Relaxed surfaces of Ga2AsSb (I-42d)

Miller indices refer to the conventional cell with roughly a = 5.9 Å, c = 11.8 Å. A slab's termination, or an adsorbate's site, needn't be the most stable one. Unless it was free, the lattice is the bulk crystal's, which may come from another functional.

A (102) slab with C added as an adsorbate (8 As, 1 C, 16 Ga and 8 Sb atoms), relaxed in RPBE with the first 16 atoms held:
33
Lattice="6.0518 0 0 0 17.0803 0 0 0 20.8883" pbc="T T F"
Sb 3.065 2.142 5.64
Sb 3.019 14.918 5.668
As 3.084 6.463 5.783
As 3.024 10.69 5.8
Ga 1.834 4.412 6.422
Ga 1.685 0.021 6.543
Ga 1.912 8.549 6.464
Ga 1.768 12.7 6.573
Ga 4.372 10.78 7.941
Ga 4.377 2.035 8.035
Ga 4.238 6.422 8.031
Ga 4.506 14.939 7.963
Sb 5.906 4.284 8.206
Sb 5.901 8.555 8.156
As 5.899 12.806 8.176
As 5.905 17.072 8.238
As 2.9 2.157 10.137
As 2.879 6.374 10.191
Sb 2.911 14.963 10.182
Ga 1.392 0.119 10.32
Sb 2.871 10.636 10.325
Ga 1.48 4.259 10.415
Ga 1.365 8.402 10.419
Ga 1.163 12.825 10.416
Ga 4.729 2.138 11.818
Ga 4.812 6.359 11.755
Ga 5.062 15.1 11.783
C 5.881 13.279 11.853
Ga 4.827 10.218 12.189
As 0.099 8.228 12.609
Sb 0.02 4.243 12.734
Sb 0.148 0.155 12.771
As 4.935 12.48 13.19

A (102) slab with C added as an adsorbate (8 As, 1 C, 16 Ga and 8 Sb atoms), relaxed in RPBE with the first 16 atoms held:
33
Lattice="6.0518 0 0 0 17.0803 0 0 0 20.8883" pbc="T T F"
Sb 3.065 2.142 5.64
Sb 3.019 14.918 5.668
As 3.084 6.463 5.783
As 3.024 10.69 5.8
Ga 1.834 4.412 6.422
Ga 1.685 0.021 6.543
Ga 1.912 8.549 6.464
Ga 1.768 12.7 6.573
Ga 4.372 10.78 7.941
Ga 4.377 2.035 8.035
Ga 4.238 6.422 8.031
Ga 4.506 14.939 7.963
Sb 5.906 4.284 8.206
Sb 5.901 8.555 8.156
As 5.899 12.806 8.176
As 5.905 17.072 8.238
As 2.898 2.133 10.138
As 2.908 6.361 10.203
Sb 2.882 14.959 10.163
Ga 1.353 0.116 10.346
Sb 2.864 10.689 10.306
Ga 1.218 12.823 10.334
Ga 1.515 4.252 10.401
Ga 1.333 8.396 10.492
Ga 4.984 6.231 11.626
Ga 4.726 2.101 11.823
C 5.918 8.004 11.8
Ga 4.872 14.962 11.914
Ga 4.78 11.123 12.196
As 0.148 13.033 12.627
Sb 0.09 4.157 12.746
Sb 0.064 0.054 12.765
As 4.812 8.78 13.022

A (102) slab with C added as an adsorbate (8 As, 1 C, 16 Ga and 8 Sb atoms), relaxed in RPBE with the first 16 atoms held:
33
Lattice="6.0518 0 0 0 17.0803 0 0 0 20.8883" pbc="T T F"
Sb 3.065 2.142 5.64
Sb 3.019 14.918 5.668
As 3.084 6.463 5.783
As 3.024 10.69 5.8
Ga 1.834 4.412 6.422
Ga 1.685 0.021 6.543
Ga 1.912 8.549 6.464
Ga 1.768 12.7 6.573
Ga 4.372 10.78 7.941
Ga 4.377 2.035 8.035
Ga 4.238 6.422 8.031
Ga 4.506 14.939 7.963
Sb 5.906 4.284 8.206
Sb 5.901 8.555 8.156
As 5.899 12.806 8.176
As 5.905 17.072 8.238
As 2.88 2.131 10.136
Sb 2.928 10.685 10.239
Sb 2.915 14.962 10.178
Ga 1.353 0.093 10.346
As 2.837 6.377 10.265
Ga 1.284 12.822 10.316
Ga 1.473 4.25 10.395
Ga 1.293 8.492 10.513
Ga 5.158 10.866 11.74
Ga 4.717 1.996 11.8
C 5.937 9.005 11.87
Ga 4.895 14.816 11.953
Ga 4.585 6.067 12.063
As 0.179 12.866 12.601
Sb 0.083 4.048 12.746
Sb 0.058 17.041 12.761
As 4.741 8.326 13.074

A (102) slab with C added as an adsorbate (8 As, 1 C, 16 Ga and 8 Sb atoms), relaxed in RPBE with the first 16 atoms held:
33
Lattice="6.0518 0 0 0 17.0803 0 0 0 20.8883" pbc="T T F"
Sb 3.065 2.142 5.64
Sb 3.019 14.918 5.668
As 3.084 6.463 5.783
As 3.024 10.69 5.8
Ga 1.834 4.412 6.422
Ga 1.685 0.021 6.543
Ga 1.912 8.549 6.464
Ga 1.768 12.7 6.573
Ga 4.372 10.78 7.941
Ga 4.377 2.035 8.035
Ga 4.238 6.422 8.031
Ga 4.506 14.939 7.963
Sb 5.906 4.284 8.206
Sb 5.901 8.555 8.156
As 5.899 12.806 8.176
As 5.905 17.072 8.238
As 2.92 2.169 10.153
As 2.9 6.414 10.205
Sb 2.887 10.64 10.218
Ga 1.238 12.783 10.337
Sb 2.868 14.948 10.291
Ga 1.264 0.15 10.425
Ga 1.532 4.291 10.404
Ga 1.362 8.42 10.433
Ga 4.961 2.333 11.619
C 5.931 0.599 11.794
Ga 4.821 6.505 11.8
Ga 4.969 10.541 11.864
Ga 4.73 14.414 12.218
As 0.027 8.471 12.588
As 0.151 12.523 12.614
Sb 0.098 4.396 12.746
Sb 4.89 16.845 13.339

A (102) slab with C added as an adsorbate (8 As, 1 C, 16 Ga and 8 Sb atoms), relaxed in RPBE with the first 16 atoms held:
33
Lattice="6.0518 0 0 0 17.0803 0 0 0 20.8883" pbc="T T F"
Sb 3.065 2.142 5.64
Sb 3.019 14.918 5.668
As 3.084 6.463 5.783
As 3.024 10.69 5.8
Ga 1.834 4.412 6.422
Ga 1.685 0.021 6.543
Ga 1.912 8.549 6.464
Ga 1.768 12.7 6.573
Ga 4.372 10.78 7.941
Ga 4.377 2.035 8.035
Ga 4.238 6.422 8.031
Ga 4.506 14.939 7.963
Sb 5.906 4.284 8.206
Sb 5.901 8.555 8.156
As 5.899 12.806 8.176
As 5.905 17.072 8.238
As 2.777 2.139 10.086
As 2.838 6.221 10.235
Sb 2.91 14.983 10.178
Ga 1.328 0.099 10.325
Sb 2.994 10.695 10.26
Ga 1.282 12.836 10.33
Ga 1.471 8.426 10.442
Ga 1.26 4.202 10.513
C 4.088 6.065 11.705
Ga 4.551 2.139 11.777
Ga 5.075 11.027 11.917
Ga 4.897 15.027 11.946
Ga 4.984 7.607 12.243
Sb 5.389 4.557 12.542
As 0.173 13.053 12.61
Sb 0.04 0.191 12.746
As 0.538 9.223 12.756

A (102) slab (8 As, 16 Ga and 8 Sb atoms), relaxed in RPBE with the first 16 atoms held:
32
Lattice="6.0518 0 0 0 17.0803 0 0 0 20.8883" pbc="T T F"
Sb 3.065 2.142 5.64
Sb 3.019 14.918 5.668
As 3.084 6.463 5.783
As 3.024 10.69 5.8
Ga 1.834 4.412 6.422
Ga 1.685 0.021 6.543
Ga 1.912 8.549 6.464
Ga 1.768 12.7 6.573
Ga 4.372 10.78 7.941
Ga 4.377 2.035 8.035
Ga 4.238 6.422 8.031
Ga 4.506 14.939 7.963
Sb 5.906 4.284 8.206
Sb 5.901 8.555 8.156
As 5.899 12.806 8.176
As 5.905 17.072 8.238
As 2.879 2.155 10.155
As 2.867 6.413 10.211
Sb 2.871 10.664 10.234
Sb 2.879 14.943 10.184
Ga 1.355 0.11 10.35
Ga 1.22 12.801 10.348
Ga 1.478 4.285 10.424
Ga 1.343 8.442 10.451
Ga 4.718 2.123 11.844
Ga 4.791 6.524 11.809
Ga 4.936 10.677 11.916
Ga 4.864 14.805 11.96
As 6.035 8.538 12.585
As 0.062 12.756 12.595
Sb 6.039 4.312 12.719
Sb 0.035 17.074 12.744

A (110) slab with C added as an adsorbate (4 As, 1 C, 8 Ga and 4 Sb atoms), relaxed in RPBE with the first 8 atoms held:
17
Lattice="7.3907 0 0 -2.4353 6.9779 0 0 0 20.9025" pbc="T T F"
Sb 1.326 6.959 5.687
As 6.153 3.476 5.76
Ga -0.996 5.844 6.442
Ga 3.967 2.544 6.561
Ga -0.06 2.777 7.888
Ga 2.282 6.137 8.11
Sb 7.275 0.087 8.225
As 2.347 3.578 8.172
As 3.539 0.157 10.229
Sb 6.13 3.564 10.165
Ga 3.472 2.758 10.36
Ga -1.275 6.2 10.459
Ga 2.519 5.825 11.795
C -0.206 3.098 11.979
Ga -0.359 1.291 12.408
Sb 1.849 3.403 12.562
As 4.849 5.991 12.741

A (110) slab (4 As, 8 Ga and 4 Sb atoms), relaxed in RPBE with the first 8 atoms held:
16
Lattice="7.3907 0 0 -2.4353 6.9779 0 0 0 20.9025" pbc="T T F"
Sb 1.326 6.959 5.687
As 6.153 3.476 5.76
Ga -0.996 5.844 6.442
Ga 3.967 2.544 6.561
Ga -0.06 2.777 7.888
Ga 2.282 6.137 8.11
Sb 7.275 0.087 8.225
As 2.347 3.578 8.172
As 3.562 0.089 10.229
Sb 6.058 3.578 10.178
Ga 3.501 2.648 10.292
Ga -1.279 6.268 10.516
Ga 2.747 6.034 11.839
Ga 0.22 2.356 11.961
As 4.93 6.968 12.644
Sb 2.542 3.471 12.716
